Relaxed surfaces of Zr2Ir (Fd-3m)

Miller indices refer to the conventional cell with roughly a = 12.4 Å. A slab's termination, or an adsorbate's site, needn't be the most stable one. Unless it was free, the lattice is the bulk crystal's, which may come from another functional.

A (511) slab (40 Ir and 80 Zr atoms), relaxed in r2SCAN with the first 39 atoms held:
120
Lattice="8.8385 0 0 -4.4192 22.9631 0 0 0 26.6147" pbc="T T F"
Ir 6.629 1.771 11.27
Zr 0.555 6.27 11.258
Zr 3.864 6.27 11.258
Zr 2.21 9.144 11.255
Ir -0.461 13.697 11.396
Ir 4.881 13.697 11.396
Zr 6.629 4.464 11.563
Ir 2.21 1.593 11.898
Zr 0.555 19.878 11.859
Zr 3.864 19.878 11.859
Zr -2.21 15.734 12.311
Ir 6.629 6.911 12.724
Zr 0.555 11.59 12.763
Zr 3.864 11.59 12.763
Zr 2.21 4.041 13.059
Ir -0.461 17.771 13.226
Ir 4.881 17.771 13.226
Zr 4.974 2.235 13.364
Zr 8.283 2.235 13.364
Ir 2.21 6.734 13.352
Zr 2.21 22.324 13.367
Zr 0 8.505 13.514
Zr 4.419 8.505 13.514
Zr -2.21 19.986 13.514
Ir 6.629 10.276 13.676
Zr 0.555 14.775 13.663
Zr 3.864 14.775 13.663
Zr 2.21 17.649 13.661
Ir -3.958 22.201 13.801
Ir -0.461 22.201 13.801
Zr -2.21 12.969 13.968
Zr -0.555 5.419 14.265
Zr 4.974 5.419 14.265
Ir 2.21 10.098 14.304
Zr 2.21 1.276 14.717
Ir -2.21 15.416 15.13
Zr 0.555 20.095 15.168
Zr 3.864 20.095 15.168
Zr 2.21 12.546 15.465
Zr 2.21 22.104 7.657
Zr -0.284 17.583 8.088
Zr 4.704 17.583 8.088
Zr 6.629 10.239 8.249
Ir 2.21 13.255 8.39
Zr 0.59 8.113 8.61
Zr 3.829 8.113 8.61
Zr 2.21 0.751 8.688
Zr 6.629 2.824 8.703
Zr 2.21 5.266 8.695
Zr -0.224 14.464 8.723
Zr 4.643 14.464 8.723
Ir 4.848 0.681 8.783
Ir 8.41 0.681 8.783
Ir 2.21 16.327 8.854
Zr -3.905 20.92 8.855
Zr -0.514 20.92 8.855
Ir -2.21 12.627 9.126
Ir -0.6 5.227 9.184
Ir 5.02 5.227 9.184
Ir -2.21 16.22 9.248
Zr 2.21 19.078 9.266
Zr 0.511 11.389 9.379
Zr 3.908 11.389 9.379
Zr 6.629 7.336 9.977
Ir 2.21 21.515 10.194
Zr 0.541 3.041 10.303
Zr 3.878 3.041 10.303
Zr -2.21 18.507 10.606
Ir -0.361 9.178 10.712
Ir 4.78 9.178 10.712
Zr 2.21 13.809 10.89
Ir -2.21 21.07 10.863
Zr 0.568 16.674 10.964
Zr 3.852 16.674 10.964
Zr -4.259 22.937 11.245
Zr -0.16 22.937 11.245
Zr 6.629 11.195 11.269
Ir 0.561 3.325 15.705
Ir 3.858 3.325 15.705
Zr 2.21 5.861 15.766
Zr 6.629 7.853 15.774
Zr -0.565 10.781 15.769
Zr 4.984 10.781 15.769
Zr -0.185 17.043 15.776
Zr 4.604 17.043 15.776
Ir 2.21 15.296 15.865
Zr 4.958 0.38 16.05
Zr 8.3 0.38 16.05
Zr 6.629 3.233 16.141
Ir 0.353 7.862 16.317
Ir 4.066 7.862 16.317
Ir -2.21 18.851 16.421
Zr -2.21 21.426 16.446
Zr -0.521 14.018 16.752
Zr 4.94 14.018 16.752
Ir 2.21 18.44 16.923
Zr 2.21 9.701 17.063
Zr 2.21 21.013 17.65
Zr -0.505 5.643 17.659
Zr 4.924 5.643 17.659
Ir 2.21 0.763 17.755
Ir 2.21 4.47 17.943
Ir 0.563 11.784 17.878
Ir 3.856 11.784 17.878
Ir 0.529 16.246 18.119
Ir 3.89 16.246 18.119
Ir 6.629 0.736 18.194
Zr -0.236 18.919 18.2
Zr 4.655 18.919 18.2
Zr 0.257 2.575 18.315
Zr 4.163 2.575 18.315
Zr -2.21 16.198 18.274
Zr -0.595 8.951 18.414
Zr 5.014 8.951 18.414
Zr -2.21 11.806 18.354
Zr 2.21 14.065 18.42
Ir 6.629 3.777 18.632
Zr 2.21 6.844 18.809
Zr -4.202 22.472 18.944
Zr -0.217 22.472 18.944

A (111) slab (16 Ir and 32 Zr atoms), relaxed in r2SCAN with the first 20 atoms held:
48
Lattice="8.8385 0 0 -4.4192 7.6544 0 0 0 28.1942" pbc="T T F"
Zr 2.21 1.917 11.557
Zr 0.555 4.782 11.557
Zr 3.864 4.782 11.557
Ir -2.21 4.36 13.101
Ir -3.958 7.388 13.101
Ir -0.461 7.388 13.101
Zr -0.555 2.231 13.361
Zr 4.974 2.231 13.361
Zr 2.21 7.02 13.361
Ir 2.21 3.827 13.478
Zr 2.21 1.276 14.717
Zr 0 5.103 14.717
Zr 4.419 5.103 14.717
Ir -2.21 6.379 15.956
Zr 4.974 0.32 16.072
Zr 8.283 0.32 16.072
Zr 6.629 3.186 16.072
Ir 0.461 2.818 16.332
Ir 3.958 2.818 16.332
Ir 2.21 5.846 16.332
Zr -2.21 3.894 7.636
Zr -4.362 7.621 7.636
Zr -0.058 7.621 7.636
Ir 6.629 1.276 8.552
Zr 0.557 2.873 8.901
Zr 3.862 2.873 8.901
Zr 2.21 5.736 8.901
Ir 2.21 0.741 9.083
Ir -0.463 5.37 9.083
Ir 4.883 5.37 9.083
Zr 4.964 0.314 10.661
Zr 8.294 0.314 10.661
Zr 6.629 3.198 10.661
Zr -2.21 6.379 11.077
Zr 2.21 0.607 17.887
Zr -0.579 5.437 17.887
Zr 4.998 5.437 17.887
Zr 2.21 3.827 18.142
Zr -0.493 2.267 18.9
Zr 4.913 2.267 18.9
Zr 2.21 6.948 18.9
Ir 2.21 1.926 20.09
Ir 0.563 4.778 20.09
Ir 3.857 4.778 20.09
Zr -2.21 4.484 20.523
Zr -3.85 7.326 20.523
Zr -0.569 7.326 20.523
Ir 6.629 1.276 20.586

A (331) slab (32 Ir and 64 Zr atoms), relaxed in r2SCAN with the first 41 atoms held:
96
Lattice="8.8385 0 0 4.4192 19.2631 0 0 0 26.292" pbc="T T F"
Ir 3.958 4.752 11.159
Ir 9.3 4.752 11.159
Zr 6.629 4.312 11.263
Zr 4.974 16.349 11.266
Zr 8.283 16.349 11.266
Zr 3.864 10.011 11.62
Zr 9.394 10.011 11.62
Zr 4.419 2.028 11.801
Zr 8.838 2.028 11.801
Zr 6.629 11.659 11.801
Zr 3.864 13.307 11.983
Zr 9.394 13.307 11.983
Zr 4.974 6.97 12.336
Zr 8.283 6.97 12.336
Zr 6.629 19.006 12.34
Ir 9.3 18.567 12.443
Ir 12.796 18.567 12.443
Ir 6.629 9.041 12.893
Ir 2.21 8.406 13.042
Zr 11.048 15.964 13.057
Zr 2.21 5.576 13.235
Ir 2.21 2.746 13.428
Zr 6.629 14.451 13.414
Ir 6.629 2.111 13.578
Ir 4.881 11.849 14.027
Ir 8.377 11.849 14.027
Zr 4.974 4.183 14.134
Zr 8.283 4.183 14.134
Zr 11.048 11.409 14.13
Zr 4.974 17.108 14.487
Zr 8.283 17.108 14.487
Zr 4.419 9.125 14.669
Zr 8.838 9.125 14.669
Zr 11.048 18.756 14.669
Zr 0.555 1.141 14.851
Zr 3.864 1.141 14.851
Zr 6.629 6.84 15.207
Zr 3.864 14.066 15.204
Zr 9.394 14.066 15.204
Ir 3.958 6.401 15.311
Ir 9.3 6.401 15.311
Ir 6.629 8.301 7.774
Zr 6.629 10.901 7.78
Zr 11.048 18.86 7.758
Ir 2.21 7.102 8.08
Zr 3.894 9.209 8.442
Zr 9.363 9.209 8.442
Zr 6.629 16.698 8.366
Ir 3.931 16.866 8.715
Ir 9.327 16.866 8.715
Zr 4.862 2.919 8.833
Zr 8.395 2.919 8.833
Zr 4.485 14.188 8.97
Zr 8.773 14.188 8.97
Zr 4.97 6.243 9.103
Zr 8.288 6.243 9.103
Zr 2.21 4.533 9.177
Zr 11.048 11.871 9.507
Zr 5.013 19.15 9.484
Zr 8.244 19.15 9.484
Ir 4.841 11.514 9.591
Ir 8.417 11.514 9.591
Ir 6.629 1.346 9.775
Ir 2.21 1.958 9.987
Zr 6.629 8.852 10.222
Ir 11.048 14.892 10.407
Zr 2.21 7.381 10.586
Zr 11.048 17.859 10.569
Ir 6.629 14.26 10.673
Ir 11.048 16.186 15.815
Zr 2.21 3.732 15.89
Zr 6.629 12.54 15.895
Ir 6.629 15.545 16.078
Zr 6.629 2.153 16.312
Ir 2.21 9.166 16.505
Ir 6.629 9.8 16.732
Ir 9.31 18.92 16.764
Ir 12.786 18.92 16.764
Zr 6.629 18.593 16.916
Zr 3.825 11.264 16.983
Zr 9.432 11.264 16.983
Zr 2.21 6.571 17.297
Zr 5.003 4.86 17.361
Zr 8.255 4.86 17.361
Zr 4.349 16.244 17.506
Zr 8.908 16.244 17.506
Zr 4.839 8.211 17.612
Zr 8.419 8.211 17.612
Ir 4.907 13.57 17.741
Ir 8.351 13.57 17.741
Zr 0.534 1.887 18.043
Zr 3.885 1.887 18.043
Zr 11.048 13.722 18.08
Ir 2.21 3.976 18.391
Ir 6.629 3.16 18.583
Zr 6.629 11.619 18.717

A (110) slab (24 Ir and 48 Zr atoms), relaxed in r2SCAN with the first 24 atoms held:
72
Lattice="8.8385 0 0 0 12.4995 0 0 0 26.6032" pbc="T T F"
Zr 4.974 1.562 11.919
Zr 8.283 1.562 11.919
Zr 0.555 10.937 11.919
Zr 3.864 10.937 11.919
Ir 2.21 5.923 12.013
Ir 6.629 6.576 12.013
Zr 2.21 3.125 12.474
Zr 6.629 9.375 12.474
Ir 2.21 0.326 12.936
Ir 6.629 12.173 12.936
Zr 4.974 4.687 13.029
Zr 8.283 4.687 13.029
Zr 0.555 7.812 13.029
Zr 3.864 7.812 13.029
Zr 0 0 14.684
Zr 4.419 0 14.684
Zr 6.629 2.347 14.684
Ir 0.461 2.799 14.684
Ir 3.958 2.799 14.684
Zr 2.21 5.472 14.684
Zr 6.629 7.027 14.684
Ir 4.881 9.701 14.684
Ir 8.377 9.701 14.684
Zr 2.21 10.152 14.684
Zr 4.878 4.681 7.501
Zr 8.38 4.681 7.501
Zr 0.459 7.818 7.501
Zr 3.961 7.818 7.501
Ir 2.21 0.584 7.778
Ir 6.629 11.916 7.778
Zr 2.21 3.399 8.441
Ir 2.21 6.21 8.377
Ir 6.629 6.289 8.377
Zr 6.629 9.1 8.441
Zr 4.944 1.536 8.559
Zr 8.314 1.536 8.559
Zr 0.524 10.964 8.559
Zr 3.895 10.964 8.559
Zr 6.629 3.907 10.183
Zr 0 6.25 10.202
Zr 4.419 6.25 10.202
Zr 2.21 8.593 10.183
Zr 2.21 0.737 10.269
Ir 0.401 3.434 10.335
Ir 4.018 3.434 10.335
Ir 4.821 9.065 10.335
Ir 8.437 9.065 10.335
Zr 6.629 11.762 10.269
Zr 4.965 4.712 16.399
Zr 8.293 4.712 16.399
Zr 0.546 7.788 16.399
Zr 3.874 7.788 16.399
Ir 2.21 0.364 16.6
Ir 6.629 12.135 16.6
Zr 2.21 3.126 16.742
Zr 6.629 9.373 16.742
Zr 4.977 1.546 17.447
Zr 8.281 1.546 17.447
Zr 0.558 10.954 17.447
Zr 3.862 10.954 17.447
Ir 2.21 5.914 17.532
Ir 6.629 6.586 17.532
Ir 0.47 3.6 18.729
Ir 3.949 3.6 18.729
Ir 4.889 8.9 18.729
Ir 8.369 8.9 18.729
Zr 2.21 1.088 19.033
Zr 6.629 3.722 19.043
Zr 2.21 8.778 19.043
Zr 6.629 11.411 19.033
Zr 0 6.25 19.125
Zr 4.419 6.25 19.125

A (211) slab (40 Ir and 80 Zr atoms), relaxed in r2SCAN with the first 42 atoms held:
120
Lattice="8.8385 0 0 0 21.6498 0 0 0 28.3982" pbc="T T F"
Zr 0 0 11.968
Zr 4.419 0 11.968
Ir 0.461 16.049 12.234
Ir 3.958 16.049 12.234
Zr 0.555 3.159 12.289
Zr 3.864 3.159 12.289
Zr 0.555 8.572 12.289
Zr 3.864 8.572 12.289
Zr 6.629 10.376 12.603
Zr 6.629 15.788 12.603
Ir 6.629 1.616 12.711
Ir 2.21 1.239 13.244
Zr 6.629 7.217 13.244
Ir 2.21 13.194 13.244
Zr 2.21 18.042 13.244
Ir 6.629 12.817 13.777
Zr 6.629 4.057 13.885
Zr 6.629 20.295 13.885
Zr 0.555 5.861 14.199
Zr 3.864 5.861 14.199
Zr 0.555 11.274 14.199
Zr 3.864 11.274 14.199
Ir 0.461 20.034 14.253
Ir 3.958 20.034 14.253
Zr 0 14.433 14.52
Zr 4.419 14.433 14.52
Zr 4.974 1.355 14.84
Zr 8.283 1.355 14.84
Ir 4.881 8.832 14.786
Ir 8.377 8.832 14.786
Zr 4.974 17.593 14.84
Zr 8.283 17.593 14.84
Zr 2.21 3.159 15.154
Zr 2.21 8.572 15.154
Ir 2.21 16.049 15.262
Zr 2.21 0 15.795
Ir 6.629 5.978 15.795
Zr 6.629 10.825 15.795
Ir 6.629 15.672 15.795
Ir 2.21 5.601 16.328
Zr 2.21 13.078 16.436
Zr 2.21 18.49 16.436
Zr 6.629 3.191 7.766
Ir 6.629 15.743 7.841
Zr 2.21 10.765 8.227
Zr 6.629 0.089 8.693
Ir 2.21 6.166 8.694
Zr 6.629 13.184 8.812
Zr 6.629 18.462 8.937
Zr 0.514 20.409 9.123
Zr 3.905 20.409 9.123
Zr 0.478 4.224 9.172
Zr 3.942 4.224 9.172
Ir 6.629 5.326 9.157
Zr 4.605 7.285 9.351
Zr 8.653 7.285 9.351
Ir 0.651 12.728 9.368
Ir 3.768 12.728 9.368
Ir 4.729 1.714 9.46
Ir 8.529 1.714 9.46
Zr 4.976 15.781 9.739
Zr 8.282 15.781 9.739
Zr 5.004 10.462 9.825
Zr 8.254 10.462 9.825
Zr 2.21 1.387 10.008
Ir 2.21 8.837 9.973
Zr 2.21 17.643 10.035
Zr 6.629 3.213 10.742
Ir 6.629 8.474 10.704
Zr 2.21 14.508 10.856
Ir 6.629 20.344 10.886
Ir 2.21 19.979 11.068
Zr 2.21 5.948 11.306
Zr 2.21 11.308 11.278
Ir 5.012 5.622 11.556
Ir 8.246 5.622 11.556
Zr 5.003 13.094 11.647
Zr 8.255 13.094 11.647
Zr 4.909 18.464 11.648
Zr 8.349 18.464 11.648
Zr 4.876 4.143 16.789
Zr 8.382 4.143 16.789
Zr 4.983 20.29 16.79
Zr 8.275 20.29 16.79
Zr 4.699 7.369 16.929
Zr 8.559 7.369 16.929
Ir 4.827 12.742 16.893
Ir 8.431 12.742 16.893
Ir 0.45 1.572 17.327
Ir 3.969 1.572 17.327
Zr 0.566 15.814 17.335
Zr 3.853 15.814 17.335
Zr 0.57 10.369 17.547
Zr 3.849 10.369 17.547
Zr 6.629 1.369 17.769
Zr 6.629 17.607 17.882
Zr 6.629 14.346 18.148
Ir 2.21 7.973 18.242
Zr 2.21 3.335 18.41
Ir 2.21 20.366 18.421
Ir 6.629 8.683 18.553
Ir 0.633 5.612 18.864
Ir 3.786 5.612 18.864
Ir 6.629 20.218 18.887
Zr 6.629 5.927 18.964
Zr 6.629 11.186 18.997
Zr 0.523 18.488 19.245
Zr 3.896 18.488 19.245
Zr 0.569 13.193 19.262
Zr 3.851 13.193 19.262
Zr 0.156 0.144 19.541
Zr 4.263 0.144 19.541
Ir 4.894 15.868 19.658
Ir 8.363 15.868 19.658
Zr 0.148 8.153 19.846
Zr 4.272 8.153 19.846
Zr 5.049 3.406 19.921
Zr 8.208 3.406 19.921
Zr 2.21 15.846 20.091
Ir 6.629 1.349 20.383

A (311) slab (24 Ir and 48 Zr atoms), relaxed in r2SCAN with the first 26 atoms held:
72
Lattice="8.8385 0 0 -4.4192 14.657 0 0 0 26.0673" pbc="T T F"
Zr 2.21 8.996 11.03
Zr -2.21 11.326 11.269
Zr 2.21 13.656 11.508
Ir -3.958 13.464 11.916
Ir -0.461 13.464 11.916
Zr 4.974 1.835 11.977
Zr 8.283 1.835 11.977
Zr 2.21 3.666 11.972
Ir 6.629 6.553 12.113
Ir 2.21 6.274 12.703
Zr 0.555 11.162 12.919
Zr 3.864 11.162 12.919
Zr 2.21 0.666 13.153
Zr 0 7.995 13.153
Zr 4.419 7.995 13.153
Zr -0.555 4.828 13.388
Zr 4.974 4.828 13.388
Ir -2.21 9.715 13.603
Ir 2.21 9.437 14.194
Zr -2.21 12.324 14.334
Zr 0.555 14.155 14.33
Zr 3.864 14.155 14.33
Ir 0.461 2.526 14.39
Ir 3.958 2.526 14.39
Zr 6.629 2.333 14.799
Zr 2.21 4.664 15.037
Zr 6.629 3.386 7.576
Zr 2.21 5.619 7.906
Zr -2.21 10.315 8.108
Zr 0.588 8.416 8.318
Zr 3.831 8.416 8.318
Ir -0.59 5.427 8.362
Ir 5.01 5.427 8.362
Ir 2.21 13.473 8.893
Ir -2.21 12.58 9.01
Zr 0.54 3.198 9.241
Zr 3.879 3.198 9.241
Zr -2.21 7.427 9.486
Zr 0.508 11.518 9.518
Zr 3.912 11.518 9.518
Zr -4.202 14.605 9.457
Zr -0.217 14.605 9.457
Ir 6.629 1.745 9.622
Ir 2.21 1.483 10.45
Zr 6.629 4.342 10.531
Zr 0.564 6.155 10.602
Zr 3.855 6.155 10.602
Ir -0.394 9.163 10.565
Ir 4.813 9.163 10.565
Zr 6.629 6.963 15.253
Ir 0.38 6.771 15.717
Ir 4.039 6.771 15.717
Zr -0.574 9.839 15.689
Zr 4.993 9.839 15.689
Zr 2.21 11.649 15.828
Ir -2.21 14.415 15.957
Ir 2.21 14.252 16.455
Zr 2.21 8.515 16.721
Zr 0.266 1.404 16.828
Zr 4.154 1.404 16.828
Zr -0.508 4.475 16.795
Zr 4.927 4.475 16.795
Zr -0.433 12.796 17.096
Zr 4.852 12.796 17.096
Ir 2.21 3.444 17.306
Ir 6.629 2.492 17.398
Zr -0.568 7.624 18
Zr 4.988 7.624 18
Ir 0.469 10.255 17.984
Ir 3.95 10.255 17.984
Zr 2.21 5.722 18.202
Zr -2.21 10.353 18.387

A (531) slab (40 Ir and 80 Zr atoms), relaxed in r2SCAN with the first 45 atoms held:
120
Lattice="15.3087 0 0 -2.5515 15.0946 0 0 0 26.0185" pbc="T T F"
Ir 1.542 2.308 11.013
Zr 6.699 2.101 11.197
Ir 9.196 3.119 11.455
Zr 8.61 8.249 11.468
Zr -1.596 12.018 11.465
Zr 0 0 11.597
Zr 14.353 3.076 11.728
Zr 4.148 6.845 11.726
Ir 3.561 11.976 11.739
Zr 6.058 12.993 11.996
Ir 11.215 12.787 12.18
Ir 12.224 4.654 12.29
Zr 11.802 7.82 12.256
Zr 5.744 9.703 12.259
Zr 1.911 4.529 12.519
Ir 5.103 4.474 12.621
Zr 3.827 1.941 12.653
Zr 11.482 1.941 12.653
Zr 2.551 9.488 12.653
Ir 0 14.502 12.685
Zr 3.192 14.447 12.787
Zr -0.641 9.273 13.047
Zr 8.61 11.156 13.05
Ir 8.187 14.322 13.016
Ir 9.196 6.189 13.126
Zr -0.955 5.983 13.31
Zr 8.61 0.805 13.578
Ir 1.542 7 13.567
Zr 0.955 12.131 13.581
Zr 7.654 3.881 13.71
Zr 6.699 6.958 13.841
Zr 11.802 10.727 13.838
Ir 13.767 0.763 13.852
Zr 0.955 1.78 14.109
Ir 6.112 1.574 14.293
Ir 4.57 8.535 14.403
Zr 4.148 11.702 14.369
Zr -1.911 13.584 14.372
Zr 9.565 8.411 14.632
Ir 12.757 8.355 14.734
Ir 10.206 3.289 14.798
Zr 3.827 5.822 14.766
Zr 11.482 5.822 14.766
Zr 10.206 13.37 14.766
Zr 13.398 3.234 14.9
Zr 1.767 13.839 7.635
Ir 3.881 3.845 7.652
Zr 6.097 5.185 7.917
Zr 5.733 1.935 8.037
Zr 8.941 14.734 8.114
Zr 8.89 9.308 8.448
Zr -0.487 11.862 8.445
Ir 0.417 6.831 8.505
Zr 1.501 9.385 8.467
Zr 3.16 6.54 8.633
Ir 9.373 12.02 8.611
Zr 2.601 1.487 8.686
Zr 14.791 1.336 8.82
Zr 8.543 3.437 8.946
Ir 8.252 6.61 9.033
Zr 11.712 13.193 9.005
Ir 2.522 11.842 9.058
Ir -1.215 14.205 9.214
Ir 6.832 13.329 9.328
Zr 0.931 4.329 9.377
Zr 6.058 8.031 9.445
Zr 5.146 11.14 9.355
Zr 4.187 14.177 9.514
Zr 11.786 2.956 9.64
Ir 10.95 8.043 9.805
Zr 13.691 9.113 9.878
Ir 3.591 8.913 10.003
Ir 4.695 0.833 10.137
Zr 13.447 5.834 10.146
Ir 12.745 0.681 10.2
Zr 4.159 3.906 10.178
Zr 9.519 0.66 10.359
Ir 7.635 10.641 10.45
Zr 10.824 10.585 10.584
Zr 1.115 13.442 10.612
Zr 10.22 5.536 10.693
Ir 0.55 10.418 10.75
Zr 9.059 13.299 10.817
Zr 0.963 7.298 10.908
Zr 6.989 5.387 10.986
Ir 3.06 3.037 15.117
Zr 0.983 15.008 15.128
Ir 1.527 10.161 15.247
Zr 7.031 13.113 15.172
Zr 6.647 9.87 15.473
Zr 11.16 0.975 15.671
Zr 0.944 4.706 15.838
Zr 0.241 7.789 15.798
Ir 9.262 10.898 15.778
Zr -0.937 10.908 15.878
Zr 4.225 14.58 15.942
Ir 6.132 4.682 15.966
Ir 13.76 5.614 15.996
Zr 8.575 5.64 16.247
Zr 14.248 0.427 16.449
Zr 8.312 2.445 16.432
Ir 12.162 12.381 16.355
Zr 5.12 2.261 16.66
Zr 3.646 9.492 16.733
Zr 2.009 12.378 16.731
Ir 5.104 12.149 16.812
Ir 2.648 6.724 16.916
Ir 10.643 7.121 16.899
Zr 11.452 9.724 16.852
Zr 5.656 7.049 17.021
Zr 11.213 3.922 17.093
Ir 8.961 13.895 17.072
Zr 1.996 1.863 17.183
Zr -0.999 13.734 17.377
Ir 1.294 15 17.643
Zr 8.514 8.437 17.703
Zr 3.54 4.645 17.798
Zr 7.734 11.628 17.872
Zr 6.718 14.773 17.864
Ir 6.138 9.491 18.017

A (531) slab (40 Ir and 80 Zr atoms), relaxed in r2SCAN with the first 45 atoms held:
120
Lattice="15.3087 0 0 -2.5515 15.0946 0 0 0 26.0185" pbc="T T F"
Zr 1.911 12.292 11.119
Ir 5.103 12.237 11.221
Zr 5.103 2.156 11.253
Ir 2.551 7.171 11.284
Zr 3.827 9.704 11.253
Zr 11.482 9.704 11.253
Zr 5.744 7.115 11.386
Zr 1.911 1.942 11.647
Zr 11.161 3.824 11.649
Ir 10.739 6.99 11.615
Ir 9.196 13.952 11.726
Zr -0.955 13.746 11.91
Zr 3.507 4.799 12.18
Zr 8.61 8.568 12.178
Ir 1.542 14.763 12.167
Zr 7.654 11.644 12.309
Zr 14.353 3.395 12.438
Zr 6.699 14.721 12.44
Ir 13.767 8.526 12.451
Zr 0.955 9.543 12.708
Ir 6.112 9.336 12.892
Ir 7.122 1.204 13.003
Zr 6.699 4.37 12.969
Zr 0.641 6.252 12.971
Zr 12.116 1.079 13.231
Ir 0 1.024 13.334
Zr 12.757 6.038 13.365
Ir 10.206 11.052 13.397
Zr 3.827 13.585 13.365
Zr 11.482 13.585 13.365
Zr 13.398 10.996 13.499
Ir 3.084 10.872 13.728
Ir 4.094 2.739 13.838
Zr 9.565 5.823 13.76
Zr 3.507 7.706 13.762
Zr 9.251 2.532 14.022
Ir 11.748 3.55 14.28
Zr 11.161 8.681 14.293
Zr 0.955 12.45 14.29
Zr 2.551 0.431 14.422
Zr 1.596 3.507 14.553
Zr 6.699 7.276 14.551
Ir 6.112 12.407 14.564
Zr 8.61 13.425 14.821
Ir -1.542 13.218 15.005
Ir 9.199 5.987 8.002
Zr 7.763 3.763 8.072
Zr 11.759 10.87 8.23
Zr 6.795 6.967 8.331
Ir 13.919 0.527 8.407
Zr 0.941 1.769 8.612
Zr -2.001 13.672 8.847
Ir 6.151 1.756 9.036
Zr 9.646 8.454 9.011
Zr 4.063 11.579 8.952
Ir 4.675 8.322 9.135
Ir 12.693 8.808 9.115
Ir 10.289 3.521 9.243
Zr 3.888 5.698 9.18
Zr 13.278 3.16 9.305
Zr 11.722 6.075 9.304
Zr 10.182 13.244 9.394
Zr 3.608 0.051 9.537
Ir 3.109 2.993 9.571
Zr 6.995 13.028 9.611
Zr 6.716 9.851 9.768
Zr 11.059 0.926 10.024
Ir 1.554 9.926 10.014
Zr 0.952 4.586 10.126
Ir 6.14 4.62 10.129
Ir 9.152 10.811 10.063
Zr -0.193 7.735 10.21
Zr -0.946 10.813 10.183
Zr 4.161 14.614 10.274
Zr 8.673 5.611 10.544
Zr 8.255 2.304 10.744
Ir 13.83 5.385 10.785
Zr 14.314 0.516 10.9
Ir 12.254 12.482 10.91
Zr 8.302 10.147 15.022
Zr -0.971 8.219 15.122
Zr 6.253 2.233 15.225
Zr 4.546 4.973 15.3
Ir -0.562 5.082 15.292
Zr 14.195 2.118 15.418
Zr 5.072 9.969 15.354
Ir 7.615 4.798 15.511
Zr 5.778 14.872 15.673
Zr 11.139 11.595 15.845
Zr 1.891 9.689 15.895
Ir 10.607 14.705 15.878
Ir 2.571 14.856 15.874
Ir 11.772 6.58 16.027
Zr 1.593 6.416 16.119
Ir 4.264 7.387 16.347
Zr 3.522 12.579 16.382
Zr 11.121 1.376 16.504
Zr 9.312 7.528 16.542
Zr -0.948 11.167 16.618
Ir 8.456 2.204 16.731
Zr 10.13 4.4 16.68
Ir 1.171 1.239 16.76
Zr 3.539 2.276 16.944
Ir 7.051 8.846 16.922
Ir 12.735 3.692 16.951
Zr 6.752 12.117 17.069
Zr 0.486 14.134 17.178
Zr 12.673 13.997 17.346
Zr 12.156 8.954 17.416
Ir 5.68 3.643 17.519
Ir -0.429 8.691 17.529
Zr 0.658 3.636 17.641
Zr 13.858 6.106 17.592
Zr 6.589 6.189 17.554
Zr 6.395 0.873 17.948
Zr 9.552 13.584 17.966
Zr 9.192 10.33 18.094
Zr 3.59 5.167 18.22
Zr 13.558 1.715 18.369
Ir 11.388 11.667 18.379
